Relaxed structures from a DFT study of an O vacancy near the interface of amorphous Al2O3 on amorphous InGaZn4O7

They can include metastable forms and reference structures, such as a clean host or a free molecule. Learned potentials proposed many of the starting structures, and made any amorphous part.

A periodic cell (Al104Ga22In22O309Zn88, charge +1, net moment 1 μB), relaxed in HSE06:
545
Lattice="11 11 0 -11 11 0 0 0 25.5228" pbc="T T T"
Zn 3.576 4.38 0.038
Al -7.378 12.343 0.028
Al 3.624 12.345 0.028
Zn 3.574 15.389 0.033
Zn 0.561 1.345 0.173
O -2.431 7.766 0.166
Zn 0.561 12.34 0.166
O -5.479 14.876 0.16
O 5.52 14.883 0.16
O -2.435 18.76 0.17
Al -0.308 4.592 0.321
Zn 2.27 6.948 0.316
Al -0.305 15.588 0.325
Zn 2.251 17.966 0.347
Zn -0.473 7.91 0.419
Zn -5.909 8.637 0.358
Zn 5.098 8.634 0.362
Zn -0.476 18.904 0.41
Ga -4.351 11.499 0.491
Ga 6.647 11.496 0.497
O -3.991 9.731 0.564
O 7.005 9.727 0.568
In -3.423 5.832 0.654
In -3.418 16.828 0.655
O -7.798 8.839 0.764
O 3.206 8.829 0.758
O 3.003 5.612 1.419
O -4.989 7.208 1.409
O 6.019 7.2 1.418
Zn -2.378 13.302 1.399
Zn 8.623 13.295 1.406
O 3.002 16.61 1.421
O -7.037 12.858 1.686
O 3.968 12.861 1.686
O -0.562 1.556 1.816
O -0.561 12.559 1.813
O -3.222 14.988 2.049
O -3.226 3.972 2.052
O -0.126 4.484 2.102
O 0.862 7.61 2.099
In -3.253 8.453 2.101
In 7.748 8.453 2.106
O -4.121 12.36 2.096
O 6.872 12.353 2.106
O -0.124 15.479 2.109
O 0.872 18.6 2.088
In -5.27 14.194 2.253
In 5.73 14.194 2.256
Zn 4.467 6.524 2.372
Zn 4.47 17.521 2.371
O -2.364 6.579 2.536
Zn 1.361 5.713 2.551
Zn -8.63 8.895 2.598
Zn 2.373 8.89 2.585
Zn 1.37 16.702 2.564
O -2.325 17.595 2.556
Zn -0.304 10.9 2.768
Zn 10.701 10.901 2.782
O -1.462 9.354 2.953
O -9.322 10.684 3.041
O 1.681 10.683 3.034
Ga -7.938 11.962 3.04
Ga 3.065 11.964 3.033
O -1.467 20.358 2.953
Zn 0.332 2.805 3.143
Zn 0.338 13.796 3.148
O -6.124 15.873 3.297
O 4.883 15.873 3.302
Zn -0.497 7.703 3.546
Zn -0.515 18.682 3.518
In -2.074 4.828 3.629
O -7.2 7.912 3.615
O 3.795 7.914 3.616
O -4.036 9.582 3.633
O 6.954 9.569 3.642
In -2.055 15.823 3.63
O 2.177 2.446 3.784
O -6.599 11.016 3.846
Zn -4.687 11.64 3.848
O 2.183 13.439 3.794
O 4.395 11.014 3.85
Zn 6.309 11.637 3.856
O -5.437 13.537 4.347
O 1.952 5.474 4.434
Zn -5.705 8.936 4.434
Zn 5.283 8.939 4.445
O 5.543 13.536 4.362
O 1.961 16.457 4.444
In 3.43 3.867 4.607
Ga -2.355 10.004 4.595
Ga 8.64 9.992 4.601
In 3.448 14.858 4.617
O -0.794 3.415 4.669
O -0.784 14.402 4.678
Zn -5.236 5.713 4.834
O -0.716 11.16 4.775
O 10.269 11.154 4.783
Zn -5.24 16.712 4.826
O 0.93 19.383 4.849
O 0.936 8.404 4.885
O -1.052 6.332 5.011
O -1.039 17.309 5.029
Zn 2.614 7.315 5.078
Zn -9.955 10.334 5.114
Zn 1.072 10.36 5.074
Zn 2.615 18.309 5.071
O -3.417 5.01 5.287
O -3.419 16.012 5.271
O -3.324 11.417 5.361
O 7.66 11.397 5.373
O -4.645 7.365 5.556
O 6.345 7.358 5.574
In 0.371 4.848 5.716
Zn -6.746 11.455 5.735
Zn 4.243 11.473 5.731
In 0.389 15.826 5.737
O -2.075 8.645 5.811
O -2.079 19.622 5.805
Ga -2.869 6.863 5.911
Zn -1.584 12.52 5.947
Zn 9.399 12.512 5.949
Ga -2.872 17.85 5.904
O 4.63 4.631 6.063
O 4.633 15.639 6.08
O -5.91 9.73 6.196
O 5.052 9.73 6.209
O -8.606 11.203 6.203
O 2.387 11.193 6.229
In -4.551 14.209 6.163
In 6.438 14.218 6.183
O 1.768 3.567 6.647
In -0.247 7.977 6.601
In -0.238 18.946 6.572
O 1.783 14.562 6.689
O 3.233 18.721 6.849
O 3.253 7.703 6.857
Zn -4.37 10.791 6.91
Zn 6.607 10.781 6.918
Zn 1.486 1.641 7.003
O 5.356 12.442 7.033
O -5.63 12.451 7.023
Zn 1.492 12.641 7.045
O 8.175 13.45 7.146
O -2.808 13.463 7.143
Zn -5.697 8.114 7.22
Zn 5.323 8.107 7.232
O 0.535 6.163 7.407
O 0.548 17.161 7.417
Zn -8.255 9.579 7.465
Zn 2.786 9.572 7.452
O -0.318 1.458 7.609
O -0.318 12.433 7.625
O 0.738 20.428 7.552
O -2.291 6.899 7.74
O 0.788 9.357 7.667
O -2.308 17.872 7.739
Zn 4.665 5.104 7.94
Zn 4.666 16.113 7.97
Zn 2.268 6.819 8.236
O -4.762 15.033 8.17
O 6.24 15.042 8.188
Zn 2.313 17.782 8.242
Ga 1.922 3.815 8.489
O -5.419 6.755 8.539
O 6.74 9.599 8.452
O -4.239 9.672 8.471
Ga 1.958 14.814 8.54
Zn -1.319 2.855 8.551
O 5.581 6.727 8.558
Zn -6.776 12.191 8.578
Zn 4.223 12.175 8.594
Zn -1.307 13.847 8.566
Zn 0.041 10.804 8.68
Zn 0.021 21.819 8.656
Zn -3.708 5.634 8.834
Zn -4.022 13.351 8.777
Zn 6.981 13.373 8.803
Zn -3.697 16.605 8.793
Zn -0.785 5.73 8.941
O -7.177 10.311 8.93
O -8.464 13.119 8.892
O 2.543 13.098 8.916
Zn -0.757 16.719 8.949
O 3.86 10.268 8.971
O 3.079 5.108 9.059
In -2.682 8.521 9.136
In 8.332 8.489 9.125
O 3.101 16.106 9.12
O 0.376 4.018 9.42
O -2.231 4.463 9.351
O 0.377 15.003 9.422
O -2.223 15.474 9.358
O -1.515 10.133 9.726
O 9.473 10.117 9.701
O 2.402 7.659 9.919
O 5.681 12.403 9.938
O -5.339 12.452 9.944
O 2.37 18.726 9.868
Zn 5.682 10.24 10.079
Zn -5.313 10.254 10.101
O 8.542 13.035 10.088
O -2.483 13.063 10.092
O -0.563 7.115 10.277
O -9.853 10.96 10.271
O 1.173 10.954 10.297
O -0.552 18.126 10.266
O -3.477 7.105 10.417
Zn -5.489 7.284 10.399
Zn 5.564 7.282 10.384
O -3.477 18.085 10.44
In -8.163 9.612 10.694
In 2.818 9.579 10.703
Ga -2.458 11.389 10.835
Ga 8.524 11.357 10.815
In -8.877 12.686 10.968
In 2.154 12.671 11.012
Ga -2.591 3.678 11.113
Zn 3.307 5.071 11.069
Ga 1.062 7.256 11.079
Ga -2.601 14.707 11.11
Ga 1.092 18.258 11.065
O -6.249 8.851 11.248
Zn 3.465 16.096 11.239
O 4.739 8.714 11.289
Zn 0.363 4.389 11.384
Zn -0.242 9.98 11.431
O -3.858 10.429 11.395
O 7.133 10.366 11.376
Ga -5.613 13.523 11.397
Ga 5.405 13.467 11.402
O 6.596 14.891 11.37
O -4.44 15 11.382
Zn 0.396 15.397 11.386
Zn -0.237 20.963 11.405
O -7.315 14.232 11.479
O 3.7 14.165 11.508
Zn -2.04 6.965 11.738
Zn -2.001 17.966 11.731
O -7.527 11.334 11.81
O 3.517 11.267 11.812
O -1.422 4.939 11.853
O -6.063 6.144 11.949
O -1.411 15.946 11.86
O 1.709 5.755 12.047
O 1.193 19.81 12.041
O 0.703 2.645 12.141
O 1.184 8.803 12.052
O 1.7 16.765 12.055
O 9.733 11.397 12.185
O -1.228 11.455 12.179
O 0.728 13.66 12.162
O -1.605 8.669 12.651
O -1.581 19.651 12.661
Zn -4.54 5.304 12.788
Zn -4.449 16.298 12.848
O -2.534 2.648 12.903
O -2.568 13.662 12.883
Zn -6.266 7.857 12.983
Zn -3.271 9.599 13.03
Zn 7.79 9.621 13.043
Ga -0.824 1.947 13.11
Zn 4.776 7.958 13.064
O 5.638 12.625 13.14
O -5.396 12.678 13.131
Ga -0.826 13.001 13.135
Al -6.9 11.545 13.414
Al 4.134 11.524 13.415
O -3.003 6.246 13.617
O -2.978 17.266 13.646
Zn -0.002 8.583 13.708
Zn 0.044 19.582 13.701
Zn -1.347 5.274 13.806
Zn -1.3 16.306 13.81
O 3.054 7.515 13.875
O 3.011 18.542 13.888
Al 2.019 17.074 14.043
Al 2.013 6.068 14.051
O -4.654 8.345 14.107
O 6.369 8.343 14.132
Ga -3.893 13.418 14.127
Ga 7.119 13.426 14.127
Zn -6.697 14.25 14.112
Zn 4.308 14.245 14.092
Zn 1.543 2.708 14.155
O 2.736 4.436 14.24
O 0.236 6.68 14.226
Zn 1.565 13.686 14.154
O 2.727 15.427 14.236
O 0.233 17.672 14.247
O -6.772 10.003 14.34
O 4.247 9.963 14.331
O 3.184 12.646 14.263
O -7.838 12.67 14.276
O 6.185 15.067 14.345
O 0.182 1.245 14.415
O -0.43 3.755 14.403
O 0.19 12.245 14.416
O -0.482 14.724 14.4
O -4.816 15.083 14.359
O 7.225 10.649 14.627
O -3.796 10.668 14.612
O 1.247 9.626 14.833
O 1.25 20.639 14.846
Al -3.431 7.328 14.977
Al -8.135 8.929 14.954
Al 2.856 8.911 14.953
Al -3.418 18.332 15.015
Al -5.208 9.779 15.261
Al 5.804 9.786 15.288
Al -10.624 11.01 15.563
Al 0.372 11.002 15.556
O -1.944 7.83 15.835
O -3.199 12.899 15.773
O 7.803 12.895 15.778
O -1.946 18.828 15.872
O 4.342 5.692 16.025
O 1.817 6.014 15.985
O -1.285 10.425 15.957
O 9.725 10.424 15.969
Al -2.871 11.19 15.986
Al 8.144 11.191 15.999
O 4.345 16.683 16.012
O 1.833 17.01 15.996
Al -0.229 3.793 16.123
Al 0.182 6.723 16.053
Al -0.24 14.771 16.117
Al -5.105 15.783 16.083
Al 5.899 15.783 16.059
Al 0.201 17.712 16.074
Al 2.958 4.444 16.16
O -4.196 6.388 16.226
O -6.406 14.244 16.172
O 4.586 14.234 16.159
Al 2.964 15.434 16.151
O -4.199 17.384 16.243
O 1.5 3.265 16.272
O 1.494 14.255 16.259
O -0.895 5.433 16.593
O -7.808 8.418 16.595
O 3.182 8.414 16.593
O -5.671 11.167 16.566
O 5.332 11.16 16.565
O -0.887 16.419 16.593
O -4.615 8.913 16.698
O 6.381 8.904 16.714
O -3.602 4.168 16.977
Al -1.268 8.97 16.97
O -3.598 15.165 16.989
Al -1.253 19.972 16.985
O 0.334 8.199 17.066
O 0.918 11.539 17.054
O -10.088 11.554 17.062
Al -6.157 12.784 17.129
Al 4.844 12.784 17.124
O 0.345 19.195 17.076
O -1.149 2.893 17.251
O -1.152 13.877 17.254
Al 3.517 6.49 17.425
Al 3.51 17.486 17.408
Al 1.622 2.009 17.543
Al -2.446 5.369 17.55
Al 1.622 12.999 17.535
Al -3.036 13.539 17.535
Al 7.967 13.55 17.531
Al -2.436 16.362 17.557
O -3.259 11.026 17.73
O 7.743 11.014 17.736
Al -4.581 7.462 17.79
Al 6.426 7.459 17.81
Al 1.922 8.654 17.836
Al 1.935 19.653 17.838
O 3.065 4.733 17.941
O 3.289 12.532 17.945
O 3.069 15.724 17.933
Al 6.093 10.248 17.995
Al -4.912 10.251 17.982
O -7.712 12.539 17.953
O -4.829 13.346 18.213
O 6.172 13.346 18.209
O -5.976 6.559 18.432
O 5.027 6.559 18.448
O -3.219 6.604 18.561
O 2.421 7.199 18.629
O -3.212 17.596 18.572
O 2.423 18.193 18.626
O -1.518 9.437 18.666
O -1.509 20.438 18.678
O -8.78 10.039 18.841
O 2.221 10.038 18.84
O 1.094 2.948 18.934
O 1.095 13.941 18.925
Al -0.801 3.082 19.108
O -1.833 4.581 19.102
O -5.022 8.823 19.071
O 5.988 8.82 19.086
O -2.21 12.905 19.098
O 8.794 12.905 19.088
Al -0.798 14.074 19.109
O -1.822 15.579 19.107
Al -2.057 11.145 19.241
Al 8.948 11.146 19.246
O -5.906 11.139 19.326
O 5.096 11.136 19.328
Al -7.667 11.34 19.255
Al 3.334 11.339 19.254
Al 2.512 4.189 19.498
Al 2.512 15.184 19.488
Al -5.255 14.103 19.728
Al 5.742 14.103 19.723
O -4.548 4.697 20.052
O 1.138 5.298 20.074
Al -5.808 5.936 20.075
Al 5.194 5.932 20.09
O 0.731 8.415 20.142
Al -0.995 8.512 20.061
O -7.051 14.113 20.111
O 3.946 14.109 20.104
O -4.544 15.696 20.061
O 1.143 16.291 20.072
O 0.736 19.413 20.15
Al -0.99 19.509 20.071
Al -2.822 5.634 20.151
Al -2.813 16.628 20.158
Al 2.028 6.961 20.335
O -0.324 11.254 20.259
O 10.677 11.257 20.264
Al 2.034 17.957 20.334
Al -9.817 10.148 20.424
Al 1.182 10.148 20.42
O -1.672 7.006 20.461
O -1.666 18.003 20.47
O 3.572 5.58 20.641
Al -5.953 8.644 20.567
Al 5.047 8.643 20.575
O -3.242 10.808 20.554
O 7.76 10.812 20.558
O 3.575 16.579 20.636
O -8.551 11.422 20.789
O 2.448 11.423 20.787
O -0.469 3.033 20.946
Al -4.89 11.347 20.864
Al 6.111 11.35 20.87
O -0.46 14.027 20.944
O -7.68 8.332 20.973
O 3.318 8.334 20.975
O -5.091 13.071 21.15
O 5.906 13.073 21.147
O -5.139 7.16 21.185
O 5.858 7.158 21.196
Al 0.569 4.365 21.423
Al 0.577 15.359 21.422
O -1.476 9.193 21.642
O -1.476 20.192 21.649
Al -0.251 1.431 21.669
O -5.7 9.988 21.655
O 5.3 9.989 21.659
Al -0.249 12.425 21.667
Al -6.735 13.632 21.849
Al 4.258 13.635 21.846
O 2.186 3.769 22.043
O -2.627 5.555 22.019
O 2.194 14.759 22.041
O -2.623 16.55 22.025
O 1.838 6.641 22.136
O 1.841 17.637 22.135
Al -1.972 7.302 22.184
Al -2.59 10.49 22.222
Al 8.413 10.492 22.226
Al -1.969 18.297 22.192
O -10.05 10.08 22.358
O 0.95 10.079 22.354
Al 3.285 5.337 22.508
O -1.761 12.13 22.519
O 9.241 12.131 22.526
Al 3.289 16.335 22.504
Al -8.648 11.322 22.578
Al 2.353 11.322 22.575
Al -8.015 8.066 22.741
Al 2.982 8.069 22.741
O -7.038 12.15 22.77
O 3.962 12.15 22.769
O -6.284 15.081 22.82
O 4.717 15.081 22.818
O 1.072 1.621 22.93
O 1.071 12.616 22.933
O -0.215 4.825 22.958
O -3.364 7.937 23.005
O 7.637 7.929 23.012
O -4.159 11.325 22.984
O 6.841 11.328 22.984
O -0.208 15.816 22.957
Al -5.02 7.217 23.078
Al 5.978 7.216 23.085
O -6.782 6.825 23.157
O 4.214 6.828 23.163
Al -2.046 4.593 23.336
O -0.563 7.498 23.265
Al -2.038 15.585 23.337
O -0.559 18.494 23.27
Al -0.382 9.312 23.363
Al -5.929 10.564 23.378
Al 5.07 10.567 23.38
O -3.438 14.383 23.397
O 7.561 14.384 23.398
Al -0.382 20.31 23.363
O -7.74 9.847 23.477
O 3.259 9.849 23.479
Al -3.098 12.662 23.538
Al 7.902 12.664 23.543
Al 0.815 6.361 23.641
Al 0.825 17.357 23.645
Al 1.649 3.269 23.765
Al 1.65 14.269 23.765
O 8.965 9.948 23.891
O -2.033 9.95 23.887
Al -4.953 15.216 24
Al 6.046 15.218 23.999
O 2.284 5.096 24.087
O -5.242 8.869 24.08
O 5.759 8.869 24.082
O 2.284 16.091 24.082
O -4.459 5.879 24.21
O 1.935 7.876 24.204
O -4.464 16.878 24.217
O 1.943 18.869 24.208
Al -3.295 8.892 24.546
Al 7.704 8.889 24.548
O -7.989 13.733 24.76
O 3.012 13.734 24.761
Al -8.879 9.57 24.992
Al 2.122 9.572 24.993
O 0.391 3.169 25.083
O -1.921 4.752 25.116
O 0.302 9.545 25.074
O -5.948 11.41 25.074
O 5.052 11.409 25.076
O 0.393 14.166 25.085
O -1.917 15.746 25.117
O 0.301 20.537 25.073
O -2.982 12.474 25.26
O 8.013 12.473 25.266
O 0.353 6.16 25.413
O 0.353 17.154 25.413
O -8.823 11.317 25.497
O 2.182 11.316 25.508
